Relaxed structures from a DFT study of HCl adsorbed on bare RuO2(110)

They can include metastable forms and reference structures, such as a clean host or a free molecule. Learned potentials proposed many of the starting structures, and made any amorphous part.

A slab (ClHO72Ru36, net moment 9.4 μB), relaxed in r2SCAN+rVV10 with the first 36 atoms held:
110
Lattice="11.253 0 0 -4.1649 10.4539 0 0 0 26" pbc="T T F"
O 0 0 5
O 8.683 1.742 5
O 6.114 3.484 5
O 3.544 5.227 5
O 0.975 6.969 5
O -1.594 8.711 5
O 2.367 0.725 6.229
Ru 4.341 0.871 6.229
Ru 9.967 0.871 6.229
O 6.316 1.017 6.229
O -0.202 2.467 6.229
Ru 1.772 2.613 6.229
Ru 7.398 2.613 6.229
O 3.747 2.759 6.229
O 8.481 4.21 6.229
Ru -0.797 4.356 6.229
Ru 4.829 4.356 6.229
O 1.177 4.501 6.229
O 5.911 5.952 6.229
Ru 2.26 6.098 6.229
Ru 7.886 6.098 6.229
O -1.392 6.244 6.229
O 3.342 7.694 6.229
Ru -0.31 7.84 6.229
Ru 5.316 7.84 6.229
O 7.29 7.986 6.229
O 0.773 9.436 6.229
Ru -2.879 9.582 6.229
Ru 2.747 9.582 6.229
O 4.721 9.728 6.229
O 0 0 7.457
O 8.683 1.742 7.457
O 6.114 3.484 7.457
O 3.544 5.227 7.457
O 0.975 6.969 7.457
O -1.594 8.711 7.457
O 4.344 0.867 8.104
O 1.773 2.616 8.1
O -0.795 4.359 8.101
O 7.889 6.099 8.1
O 5.312 7.84 8.104
O 2.745 9.579 8.104
Ru 3.058 1.744 9.321
Ru 0.49 3.488 9.327
Ru -2.08 5.23 9.327
Ru 6.602 6.971 9.321
Ru 4.016 8.72 9.341
Ru 1.475 10.443 9.341
Ru 11.249 0.003 9.412
O 1.972 0.149 9.378
O 6.712 1.593 9.373
Ru 8.685 1.744 9.412
O -0.594 1.893 9.373
O 4.144 3.337 9.376
Ru 6.119 3.482 9.412
O 8.092 3.633 9.374
O 1.574 5.08 9.384
Ru 3.548 5.226 9.413
O 5.524 5.371 9.378
O -1.002 6.826 9.384
Ru 0.974 6.969 9.427
O 2.949 7.116 9.389
O 7.681 8.569 9.376
Ru -1.597 8.715 9.413
O 0.38 8.857 9.389
O 5.109 10.309 9.373
O 4.343 0.873 10.554
O 1.775 2.617 10.57
O -0.795 4.359 10.569
O 7.888 6.101 10.57
O 5.318 7.842 10.554
O 2.752 9.59 10.609
O 11.237 0.011 11.335
O 8.685 1.744 11.335
O 6.131 3.474 11.335
O 3.568 5.208 11.345
O 0.964 6.954 11.345
O -1.621 8.727 11.345
Ru 4.34 0.866 12.4
Ru 1.774 2.617 12.423
Ru -0.795 4.359 12.42
Ru 7.889 6.101 12.423
Ru 5.312 7.837 12.4
O 3.356 7.68 12.539
O 0.754 9.444 12.539
O 2.375 0.75 12.61
O 6.291 1.003 12.593
O -0.19 2.494 12.627
O 3.743 2.731 12.619
O 8.502 4.231 12.627
O 1.173 4.496 12.613
O 5.932 5.968 12.61
Ru 2.294 6.08 12.596
O -1.396 6.238 12.613
Ru -0.34 7.865 12.595
O 7.266 7.973 12.619
Ru 2.741 9.574 12.558
O 4.718 9.7 12.593
Ru 9.958 0.868 12.667
Ru 7.4 2.602 12.667
Ru 4.856 4.337 12.674
Ru -2.907 9.601 12.674
O 3.589 5.2 13.746
O -1.636 8.743 13.745
O 11.237 0.023 13.797
O 8.681 1.738 13.787
O 6.142 3.478 13.797
O 0.984 6.982 13.884
H 1.399 7.594 14.521
Cl 2.675 9.477 14.875

A slab (ClHO72Ru36, net moment 9.4 μB), relaxed in r2SCAN+rVV10 with the first 36 atoms held:
110
Lattice="11.253 0 0 -4.1649 10.4539 0 0 0 26" pbc="T T F"
O 0 0 5
O 8.683 1.742 5
O 6.114 3.484 5
O 3.544 5.227 5
O 0.975 6.969 5
O -1.594 8.711 5
O 2.367 0.725 6.229
Ru 4.341 0.871 6.229
Ru 9.967 0.871 6.229
O 6.316 1.017 6.229
O -0.202 2.467 6.229
Ru 1.772 2.613 6.229
Ru 7.398 2.613 6.229
O 3.747 2.759 6.229
O 8.481 4.21 6.229
Ru -0.797 4.356 6.229
Ru 4.829 4.356 6.229
O 1.177 4.501 6.229
O 5.911 5.952 6.229
Ru 2.26 6.098 6.229
Ru 7.886 6.098 6.229
O -1.392 6.244 6.229
O 3.342 7.694 6.229
Ru -0.31 7.84 6.229
Ru 5.316 7.84 6.229
O 7.29 7.986 6.229
O 0.773 9.436 6.229
Ru -2.879 9.582 6.229
Ru 2.747 9.582 6.229
O 4.721 9.728 6.229
O 0 0 7.457
O 8.683 1.742 7.457
O 6.114 3.484 7.457
O 3.544 5.227 7.457
O 0.975 6.969 7.457
O -1.594 8.711 7.457
O 4.34 0.868 8.101
O 1.772 2.611 8.1
O -0.799 4.361 8.104
O 7.889 6.102 8.104
O 5.321 7.841 8.104
O 2.745 9.582 8.1
Ru 3.055 1.74 9.327
Ru 0.487 3.484 9.321
Ru 9.158 5.239 9.341
Ru 6.617 6.962 9.341
Ru 4.031 8.711 9.321
Ru 1.461 10.451 9.327
Ru 11.25 0.002 9.413
O 1.972 0.148 9.383
O 6.706 1.595 9.374
Ru 8.68 1.746 9.412
O -0.599 1.89 9.375
O 4.14 3.335 9.374
Ru 6.114 3.484 9.412
O 8.086 3.635 9.372
O 1.574 5.078 9.379
Ru 3.549 5.224 9.412
O 5.524 5.372 9.372
O -1 6.824 9.389
Ru 0.978 6.967 9.413
O 2.952 7.112 9.375
O 7.685 8.566 9.389
Ru -1.594 8.713 9.427
O 0.383 8.855 9.384
O 5.11 10.31 9.379
O 4.341 0.869 10.569
O 1.771 2.611 10.57
O -0.798 4.354 10.554
O 7.882 6.091 10.609
O 5.315 7.84 10.554
O 2.745 9.58 10.57
O 11.231 0.021 11.345
O 8.668 1.756 11.335
O 6.114 3.485 11.336
O 3.563 5.218 11.335
O 1.003 6.956 11.345
O -1.583 8.73 11.345
Ru 4.342 0.87 12.42
Ru 1.773 2.612 12.422
Ru -0.794 4.364 12.4
Ru 5.323 7.846 12.4
Ru 2.746 9.582 12.422
O -1.372 6.239 12.538
O 7.279 8.004 12.538
O 2.374 0.733 12.613
O 6.298 0.998 12.627
O -0.197 2.498 12.619
O 3.736 2.735 12.627
O 8.508 4.227 12.595
O 1.172 4.479 12.61
O 5.918 5.984 12.595
Ru 7.894 6.11 12.558
O 3.369 7.71 12.619
Ru -0.278 7.818 12.595
O 0.778 9.445 12.613
Ru -2.912 9.604 12.595
O 4.703 9.715 12.61
Ru 9.943 0.893 12.674
Ru 7.399 2.627 12.667
Ru 4.842 4.361 12.667
Ru 2.289 6.082 12.674
O 11.21 0.029 13.746
O 1.018 6.94 13.746
O 8.658 1.751 13.798
O 6.118 3.491 13.787
O 3.562 5.206 13.798
O -1.602 8.701 13.882
H -2.015 8.092 14.523
Cl 7.964 6.213 14.876

A slab (ClHO72Ru36, net moment 9.4 μB), relaxed in r2SCAN+rVV10 with the first 36 atoms held:
110
Lattice="11.253 0 0 -4.1649 10.4539 0 0 0 26" pbc="T T F"
O 0 0 5
O 8.683 1.742 5
O 6.114 3.484 5
O 3.544 5.227 5
O 0.975 6.969 5
O -1.594 8.711 5
O 2.367 0.725 6.229
Ru 4.341 0.871 6.229
Ru 9.967 0.871 6.229
O 6.316 1.017 6.229
O -0.202 2.467 6.229
Ru 1.772 2.613 6.229
Ru 7.398 2.613 6.229
O 3.747 2.759 6.229
O 8.481 4.21 6.229
Ru -0.797 4.356 6.229
Ru 4.829 4.356 6.229
O 1.177 4.501 6.229
O 5.911 5.952 6.229
Ru 2.26 6.098 6.229
Ru 7.886 6.098 6.229
O -1.392 6.244 6.229
O 3.342 7.694 6.229
Ru -0.31 7.84 6.229
Ru 5.316 7.84 6.229
O 7.29 7.986 6.229
O 0.773 9.436 6.229
Ru -2.879 9.582 6.229
Ru 2.747 9.582 6.229
O 4.721 9.728 6.229
O 0 0 7.457
O 8.683 1.742 7.457
O 6.114 3.484 7.457
O 3.544 5.227 7.457
O 0.975 6.969 7.457
O -1.594 8.711 7.457
O 4.343 0.869 8.1
O 1.772 2.619 8.104
O -0.793 4.361 8.104
O 7.892 6.1 8.104
O 5.315 7.841 8.1
O 2.746 9.581 8.101
Ru 5.626 -0.001 9.327
Ru 3.058 1.743 9.321
Ru 0.476 3.498 9.341
Ru -2.065 5.221 9.341
Ru 6.602 6.97 9.321
Ru 4.032 8.71 9.327
Ru -0.003 0.005 9.412
O 1.973 0.149 9.374
O 6.711 1.594 9.375
Ru 8.684 1.743 9.412
O -0.596 1.894 9.372
O 4.145 3.337 9.379
Ru 6.12 3.483 9.412
O 8.095 3.631 9.371
O 1.571 5.083 9.39
Ru 3.549 5.226 9.413
O 5.523 5.372 9.374
O -0.997 6.825 9.39
Ru 0.977 6.972 9.426
O 2.954 7.114 9.383
O 7.681 8.57 9.379
Ru -1.597 8.715 9.413
O 0.378 8.861 9.383
O 5.112 10.308 9.375
O 4.342 0.87 10.57
O 1.774 2.614 10.553
O -0.8 4.351 10.609
O 7.887 6.099 10.554
O 5.316 7.84 10.57
O 2.747 9.582 10.569
O 11.241 0.017 11.335
O 8.687 1.746 11.336
O 6.135 3.478 11.335
O 3.576 5.216 11.345
O 0.99 6.99 11.345
O -1.615 8.736 11.345
Ru 4.345 0.873 12.422
Ru 1.779 2.624 12.4
Ru 7.896 6.107 12.401
Ru 5.318 7.843 12.423
Ru 2.749 9.585 12.42
O 1.202 4.5 12.536
O -1.401 6.264 12.538
O 2.376 0.759 12.618
O 6.309 0.996 12.627
O -0.172 2.488 12.595
O 3.745 2.74 12.61
O 8.491 4.244 12.596
Ru -0.786 4.37 12.558
O 5.941 5.971 12.619
Ru 2.295 6.079 12.595
O 3.35 7.706 12.612
Ru -0.339 7.865 12.595
O 7.275 7.976 12.609
O 0.782 9.448 12.613
O 4.705 9.713 12.627
Ru 9.972 0.888 12.667
Ru 7.415 2.622 12.667
Ru 4.862 4.343 12.674
Ru -2.902 9.607 12.673
O 3.591 5.201 13.746
O -1.635 8.743 13.745
O 11.23 0.012 13.797
O 8.691 1.752 13.787
O 6.135 3.467 13.798
O 0.972 6.963 13.882
H 0.556 6.35 14.52
Cl -0.71 4.475 14.875

A slab (ClHO72Ru36, net moment 9.4 μB), relaxed in r2SCAN+rVV10 with the first 36 atoms held:
110
Lattice="11.253 0 0 -4.1649 10.4539 0 0 0 26" pbc="T T F"
O 0 0 5
O 8.683 1.742 5
O 6.114 3.484 5
O 3.544 5.227 5
O 0.975 6.969 5
O -1.594 8.711 5
O 2.367 0.725 6.229
Ru 4.341 0.871 6.229
Ru 9.967 0.871 6.229
O 6.316 1.017 6.229
O -0.202 2.467 6.229
Ru 1.772 2.613 6.229
Ru 7.398 2.613 6.229
O 3.747 2.759 6.229
O 8.481 4.21 6.229
Ru -0.797 4.356 6.229
Ru 4.829 4.356 6.229
O 1.177 4.501 6.229
O 5.911 5.952 6.229
Ru 2.26 6.098 6.229
Ru 7.886 6.098 6.229
O -1.392 6.244 6.229
O 3.342 7.694 6.229
Ru -0.31 7.84 6.229
Ru 5.316 7.84 6.229
O 7.29 7.986 6.229
O 0.773 9.436 6.229
Ru -2.879 9.582 6.229
Ru 2.747 9.582 6.229
O 4.721 9.728 6.229
O 0 0 7.457
O 8.683 1.742 7.457
O 6.114 3.484 7.457
O 3.544 5.227 7.457
O 0.975 6.969 7.457
O -1.594 8.711 7.457
O 4.343 0.873 8.101
O 1.774 2.613 8.1
O -0.803 4.354 8.104
O 7.882 6.092 8.104
O 5.317 7.834 8.104
O 2.746 9.584 8.1
Ru 5.627 0 9.327
Ru 3.057 1.743 9.327
Ru 0.487 3.483 9.321
Ru 9.154 5.232 9.341
Ru 6.613 6.955 9.341
Ru 4.031 8.71 9.321
O 1.977 0.145 9.374
O 6.711 1.593 9.383
Ru 8.686 1.738 9.413
O -0.592 1.884 9.379
O 4.135 3.339 9.383
Ru 6.112 3.481 9.427
O 8.086 3.628 9.39
O 1.566 5.082 9.374
Ru 3.54 5.228 9.413
O 5.518 5.37 9.39
O -1.006 6.822 9.371
Ru 0.969 6.97 9.412
O 2.944 7.116 9.379
O 7.685 8.559 9.371
Ru -1.596 8.71 9.412
O 0.378 8.859 9.375
O 5.116 10.304 9.374
Ru -4.162 10.448 9.412
O 4.342 0.871 10.569
O 1.773 2.614 10.57
O -0.798 4.354 10.554
O 7.889 6.103 10.609
O 5.315 7.84 10.554
O 2.747 9.583 10.57
O 8.704 1.718 11.345
O 6.1 3.463 11.345
O 3.514 5.237 11.345
O 0.954 6.975 11.335
O -1.597 8.708 11.336
O -4.151 10.437 11.335
Ru 4.34 0.868 12.42
Ru 1.771 2.61 12.423
Ru -0.806 4.346 12.4
Ru 5.311 7.829 12.4
Ru 2.744 9.58 12.423
O 8.491 4.189 12.537
O 5.888 5.953 12.537
O 2.384 0.74 12.627
O 6.308 1.006 12.613
O -0.186 2.477 12.609
Ru 7.429 2.588 12.595
O 3.739 2.747 12.613
Ru 4.795 4.374 12.595
O 1.148 4.482 12.62
Ru 7.876 6.083 12.558
O -1.401 6.209 12.595
O 3.345 7.713 12.609
O 7.261 7.965 12.595
O 0.78 9.457 12.627
O 4.714 9.694 12.62
Ru 9.992 0.846 12.674
Ru 2.228 6.11 12.674
Ru -0.325 7.831 12.667
Ru -2.883 9.565 12.667
O 8.725 1.709 13.746
O 3.499 5.253 13.746
O 0.955 6.986 13.798
O -1.602 8.701 13.787
O -4.141 10.441 13.798
O 6.119 3.492 13.882
H 6.533 4.103 14.521
Cl 7.803 5.975 14.875

A slab (ClHO72Ru36, net moment 9.4 μB), relaxed in r2SCAN+rVV10 with the first 36 atoms held:
110
Lattice="11.253 0 0 -4.1649 10.4539 0 0 0 26" pbc="T T F"
O 0 0 5
O 8.683 1.742 5
O 6.114 3.484 5
O 3.544 5.227 5
O 0.975 6.969 5
O -1.594 8.711 5
O 2.367 0.725 6.229
Ru 4.341 0.871 6.229
Ru 9.967 0.871 6.229
O 6.316 1.017 6.229
O -0.202 2.467 6.229
Ru 1.772 2.613 6.229
Ru 7.398 2.613 6.229
O 3.747 2.759 6.229
O 8.481 4.21 6.229
Ru -0.797 4.356 6.229
Ru 4.829 4.356 6.229
O 1.177 4.501 6.229
O 5.911 5.952 6.229
Ru 2.26 6.098 6.229
Ru 7.886 6.098 6.229
O -1.392 6.244 6.229
O 3.342 7.694 6.229
Ru -0.31 7.84 6.229
Ru 5.316 7.84 6.229
O 7.29 7.986 6.229
O 0.773 9.436 6.229
Ru -2.879 9.582 6.229
Ru 2.747 9.582 6.229
O 4.721 9.728 6.229
O 0 0 7.457
O 8.683 1.742 7.457
O 6.114 3.484 7.457
O 3.544 5.227 7.457
O 0.975 6.969 7.457
O -1.594 8.711 7.457
O 4.338 0.865 8.104
O 1.773 2.607 8.104
O -0.798 4.357 8.1
O 7.887 6.1 8.101
O 5.318 7.84 8.1
O 2.741 9.581 8.104
Ru 5.61 0.006 9.341
Ru 3.069 1.728 9.341
Ru 0.487 3.483 9.321
Ru -2.081 5.228 9.327
Ru 6.602 6.97 9.327
Ru 4.031 8.71 9.321
Ru 11.249 0.001 9.413
O 1.974 0.143 9.389
O 6.703 1.595 9.372
Ru 8.678 1.743 9.412
O -0.6 1.889 9.379
O 4.141 3.332 9.372
Ru 6.113 3.483 9.412
O 8.087 3.633 9.374
O 1.572 5.077 9.375
Ru 3.547 5.222 9.412
O 5.521 5.372 9.374
O -0.998 6.82 9.383
Ru 0.977 6.966 9.413
O 2.952 7.111 9.379
O 7.68 8.566 9.383
Ru -1.597 8.708 9.427
O 0.377 8.855 9.39
O 5.11 10.309 9.375
O 4.345 0.876 10.609
O 1.772 2.613 10.554
O -0.797 4.356 10.57
O 7.886 6.098 10.569
O 5.317 7.841 10.57
O 2.747 9.582 10.554
O 11.223 0.01 11.345
O 8.663 1.748 11.335
O 6.112 3.482 11.336
O 3.558 5.21 11.335
O 0.996 6.945 11.345
O -1.609 8.691 11.345
Ru 1.767 2.602 12.4
Ru -0.799 4.354 12.422
Ru 7.885 6.095 12.42
Ru 5.316 7.837 12.423
Ru 2.738 9.574 12.4
O 2.345 0.727 12.537
O 0.782 9.416 12.537
Ru 4.332 0.857 12.558
O 6.309 0.982 12.595
O -0.199 2.486 12.61
O 3.718 2.739 12.595
O 8.49 4.231 12.627
O 1.17 4.468 12.619
O 5.928 5.968 12.627
O -1.401 6.233 12.613
O 3.359 7.704 12.61
Ru -0.28 7.816 12.595
O 7.284 7.974 12.613
Ru -2.913 9.602 12.595
O 4.693 9.709 12.619
Ru 9.937 0.883 12.674
Ru 7.384 2.605 12.667
Ru 4.827 4.339 12.667
Ru 2.283 6.073 12.674
O 11.208 0.026 13.746
O 1.016 6.937 13.746
O 8.664 1.76 13.797
O 6.108 3.475 13.787
O 3.568 5.215 13.798
O -1.59 8.719 13.883
H -1.175 9.331 14.52
Cl 4.261 0.752 14.875

A slab (ClHO72Ru36, net moment 2.7 μB), relaxed in rev-vdW-DF2 with the first 36 atoms held:
110
Lattice="11.316 0 0 -4.1882 10.5124 0 0 0 26.1456" pbc="T T F"
O 0 0 5.028
O 8.732 1.752 5.028
O 6.148 3.503 5.028
O 3.564 5.256 5.028
O 0.981 7.008 5.028
O -1.603 8.76 5.028
O 2.38 0.729 6.264
Ru 4.365 0.876 6.264
Ru 10.023 0.876 6.264
O 6.351 1.023 6.264
O -0.203 2.481 6.264
Ru 1.782 2.628 6.264
Ru 7.439 2.628 6.264
O 3.768 2.775 6.264
O 8.528 4.234 6.264
Ru -0.802 4.38 6.264
Ru 4.856 4.38 6.264
O 1.184 4.526 6.264
O 5.944 5.985 6.264
Ru 2.273 6.132 6.264
Ru 7.93 6.132 6.264
O -1.4 6.279 6.264
O 3.361 7.737 6.264
Ru -0.312 7.884 6.264
Ru 5.346 7.884 6.264
O 7.331 8.031 6.264
O 0.777 9.489 6.264
Ru -2.895 9.636 6.264
Ru 2.762 9.636 6.264
O 4.747 9.783 6.264
O 0 0 7.499
O 8.732 1.752 7.499
O 6.148 3.503 7.499
O 3.564 5.256 7.499
O 0.981 7.008 7.499
O -1.603 8.76 7.499
O 4.366 0.876 8.159
O 1.784 2.63 8.158
O -0.802 4.382 8.162
O 7.932 6.135 8.162
O 5.348 7.885 8.162
O 2.763 9.639 8.158
Ru 5.659 0 9.376
O 1.982 0.141 9.428
O 6.751 1.614 9.43
Ru 3.074 1.753 9.376
Ru 8.732 1.754 9.449
O -0.602 1.892 9.425
O 4.169 3.365 9.43
Ru 0.491 3.504 9.372
O 8.127 3.646 9.426
O 1.584 5.118 9.432
Ru 3.567 5.256 9.449
Ru 9.21 5.267 9.385
O 5.548 5.395 9.426
O -1.002 6.871 9.433
Ru 6.653 7.001 9.385
O 2.96 7.149 9.426
O 7.734 8.62 9.433
Ru 4.054 8.761 9.372
O 0.378 8.902 9.429
O 5.149 10.374 9.432
Ru 0.002 0 9.457
Ru 6.149 3.505 9.459
Ru 0.98 7.01 9.458
Ru -1.602 8.762 9.452
O 4.369 0.879 10.604
O 1.782 2.624 10.607
O -0.804 4.384 10.591
O 7.925 6.125 10.637
O 5.351 7.884 10.591
O 2.759 9.634 10.607
O -0.01 0.022 11.396
O 8.729 1.763 11.38
O 6.152 3.509 11.387
O 3.576 5.257 11.38
O 1.005 7.007 11.396
O -1.596 8.772 11.388
Ru 4.372 0.884 12.477
Ru 1.786 2.628 12.488
Ru -0.799 4.394 12.464
Ru 5.358 7.891 12.464
Ru 2.76 9.64 12.488
O 2.405 0.744 12.632
O 6.342 1.002 12.633
O -0.188 2.519 12.635
O 3.752 2.758 12.633
O 8.563 4.257 12.617
O 1.17 4.504 12.625
O 5.954 6.026 12.617
Ru 7.937 6.143 12.6
O -1.397 6.271 12.572
O 3.39 7.765 12.635
O 7.323 8.03 12.572
O 0.781 9.517 12.632
O 4.731 9.762 12.624
Ru 10.008 0.895 12.698
Ru 7.463 2.634 12.696
Ru 4.854 4.403 12.696
Ru 2.296 6.124 12.698
Ru -0.305 7.88 12.665
Ru -2.902 9.642 12.665
O 0.001 0.017 13.731
O 6.152 3.509 13.733
O 0.996 7.015 13.731
O 8.726 1.74 13.834
O 3.556 5.245 13.834
O -1.605 8.758 14.011
H -2.058 8.089 14.586
Cl 8.008 6.247 14.936

A slab (ClHO72Ru36, net moment 7 μB), relaxed in vdW-DF2 with the first 36 atoms held:
110
Lattice="11.6063 0 0 -4.2956 10.7821 0 0 0 26.8164" pbc="T T F"
O 0 0 5.157
O 8.956 1.797 5.157
O 6.306 3.593 5.157
O 3.655 5.391 5.157
O 1.006 7.188 5.157
O -1.644 8.985 5.157
O 2.441 0.748 6.425
Ru 4.477 0.898 6.425
Ru 10.28 0.898 6.425
O 6.514 1.049 6.425
O -0.208 2.545 6.425
Ru 1.828 2.695 6.425
Ru 7.63 2.695 6.425
O 3.865 2.846 6.425
O 8.747 4.342 6.425
Ru -0.822 4.493 6.425
Ru 4.981 4.493 6.425
O 1.214 4.642 6.425
O 6.097 6.139 6.425
Ru 2.331 6.29 6.425
Ru 8.134 6.29 6.425
O -1.436 6.44 6.425
O 3.447 7.936 6.425
Ru -0.32 8.086 6.425
Ru 5.483 8.086 6.425
O 7.519 8.237 6.425
O 0.797 9.732 6.425
Ru -2.969 9.883 6.425
Ru 2.833 9.883 6.425
O 4.869 10.034 6.425
O 0 0 7.691
O 8.956 1.797 7.691
O 6.306 3.593 7.691
O 3.655 5.391 7.691
O 1.006 7.188 7.691
O -1.644 8.985 7.691
O 4.477 0.897 8.369
O 1.828 2.695 8.368
O -0.822 4.496 8.372
O 8.136 6.293 8.374
O 5.486 8.088 8.372
O 2.833 9.883 8.368
Ru 3.152 1.796 9.622
Ru 0.503 3.595 9.616
Ru 9.445 5.403 9.634
Ru 6.825 7.18 9.634
Ru 4.159 8.985 9.616
Ru 1.508 10.781 9.622
Ru -0.001 0.002 9.696
O 2.034 0.147 9.676
O 6.922 1.651 9.671
Ru 8.955 1.8 9.696
O -0.618 1.945 9.666
O 4.273 3.447 9.671
Ru 6.306 3.594 9.697
O 8.337 3.744 9.669
O 1.625 5.244 9.67
Ru 3.659 5.39 9.696
O 5.694 5.536 9.669
O -1.03 7.045 9.68
Ru 1.008 7.187 9.696
O 3.041 7.333 9.667
O 7.932 8.838 9.68
Ru -1.643 8.987 9.708
O 0.389 9.131 9.676
O 5.276 10.638 9.67
O 4.478 0.898 10.887
O 1.827 2.693 10.89
O -0.824 4.496 10.875
O 8.132 6.287 10.924
O 5.488 8.086 10.875
O 2.831 9.882 10.89
O 11.586 0.021 11.677
O 8.952 1.804 11.671
O 6.307 3.595 11.672
O 3.664 5.39 11.671
O 1.033 7.176 11.677
O -1.638 8.995 11.692
Ru 4.478 0.897 12.803
Ru 1.829 2.693 12.813
Ru -0.822 4.503 12.788
Ru 5.493 8.09 12.788
Ru 2.831 9.884 12.813
Ru 8.142 6.301 12.945
O -1.424 6.432 12.914
O 7.508 8.245 12.914
O 2.454 0.758 12.958
Ru 10.265 0.913 13.038
O 6.496 1.023 12.975
O -0.194 2.581 12.972
Ru 7.636 2.708 13.028
O 3.848 2.819 12.975
O 8.78 4.365 12.954
Ru 4.99 4.502 13.028
O 1.196 4.617 12.967
O 6.106 6.178 12.954
Ru 2.35 6.279 13.038
O 3.475 7.962 12.972
Ru -0.29 8.066 12.983
O 0.802 9.748 12.958
Ru -3 9.903 12.983
O 4.852 10.008 12.967
O 11.593 0.028 14.112
O 6.308 3.597 14.132
O 1.037 7.186 14.112
O 8.947 1.791 14.159
O 3.654 5.38 14.159
O -1.635 9 14.328
H -2.047 8.392 14.977
Cl 8.202 6.391 15.329

A slab (ClHO72Ru36, net moment 6 μB), relaxed in RPBE with the first 36 atoms held:
110
Lattice="11.4398 0 0 -4.234 10.6274 0 0 0 26.4316" pbc="T T F"
O 0 0 5.083
O 8.827 1.771 5.083
O 6.216 3.542 5.083
O 3.603 5.314 5.083
O 0.991 7.085 5.083
O -1.621 8.856 5.083
O 2.406 0.737 6.332
Ru 4.413 0.885 6.332
Ru 10.133 0.885 6.332
O 6.421 1.034 6.332
O -0.205 2.508 6.332
Ru 1.801 2.656 6.332
Ru 7.521 2.656 6.332
O 3.809 2.805 6.332
O 8.622 4.28 6.332
Ru -0.81 4.428 6.332
Ru 4.909 4.428 6.332
O 1.196 4.576 6.332
O 6.009 6.051 6.332
Ru 2.297 6.199 6.332
Ru 8.017 6.199 6.332
O -1.415 6.348 6.332
O 3.398 7.822 6.332
Ru -0.315 7.97 6.332
Ru 5.404 7.97 6.332
O 7.411 8.119 6.332
O 0.786 9.593 6.332
Ru -2.927 9.741 6.332
Ru 2.793 9.741 6.332
O 4.799 9.889 6.332
O 0 0 7.581
O 8.827 1.771 7.581
O 6.216 3.542 7.581
O 3.603 5.314 7.581
O 0.991 7.085 7.581
O -1.621 8.856 7.581
O 4.413 0.884 8.247
O 1.802 2.657 8.246
O 2.793 9.742 8.246
O -0.812 4.43 8.251
O 8.018 6.201 8.253
O 5.407 7.97 8.251
O 2.002 0.141 9.538
O 6.826 1.631 9.536
Ru 3.106 1.771 9.48
O -0.61 1.911 9.532
O 4.214 3.402 9.536
Ru 0.494 3.543 9.475
O 8.215 3.685 9.536
O 1.601 5.173 9.536
Ru 9.307 5.325 9.495
O 5.608 5.452 9.536
O -1.014 6.946 9.543
Ru 6.727 7.074 9.495
O 2.992 7.225 9.532
O 7.819 8.714 9.542
Ru 4.099 8.855 9.475
O 0.381 8.997 9.538
O 5.204 10.487 9.536
Ru 1.487 10.626 9.48
Ru 0.001 0 9.565
Ru 8.827 1.772 9.561
Ru 6.215 3.542 9.566
Ru 3.604 5.313 9.561
Ru 0.991 7.085 9.566
Ru -1.621 8.857 9.566
O 4.415 0.886 10.725
O 1.8 2.653 10.73
O -0.814 4.431 10.716
O 5.409 7.968 10.716
O 2.789 9.739 10.729
O 8.014 6.194 10.768
O 11.423 0.017 11.524
O 8.828 1.775 11.513
O 6.216 3.543 11.515
O 3.606 5.315 11.513
O 1.013 7.076 11.524
O -1.617 8.863 11.523
Ru 4.414 0.885 12.611
Ru 1.803 2.652 12.623
Ru -0.813 4.437 12.601
Ru 5.414 7.971 12.601
Ru 2.788 9.741 12.623
O -1.412 6.332 12.739
O 7.396 8.116 12.739
O 2.427 0.75 12.781
O 6.403 1.005 12.79
O -0.189 2.546 12.793
Ru 7.53 2.665 12.847
O 3.789 2.777 12.79
O 8.655 4.303 12.778
Ru 4.914 4.439 12.847
O 1.175 4.544 12.788
O 6.019 6.09 12.778
Ru 8.023 6.208 12.769
O 3.426 7.851 12.793
Ru -0.303 7.957 12.815
O 0.789 9.617 12.78
Ru -2.945 9.747 12.815
O 4.777 9.858 12.788
Ru 10.119 0.896 12.856
Ru 2.313 6.189 12.857
O -0.002 0.02 13.898
O 6.215 3.542 13.917
O 1.011 7.09 13.898
O 8.822 1.758 13.968
O 3.593 5.303 13.969
O -1.617 8.863 14.177
H -2.067 8.198 14.746
Cl 8.089 6.305 15.131
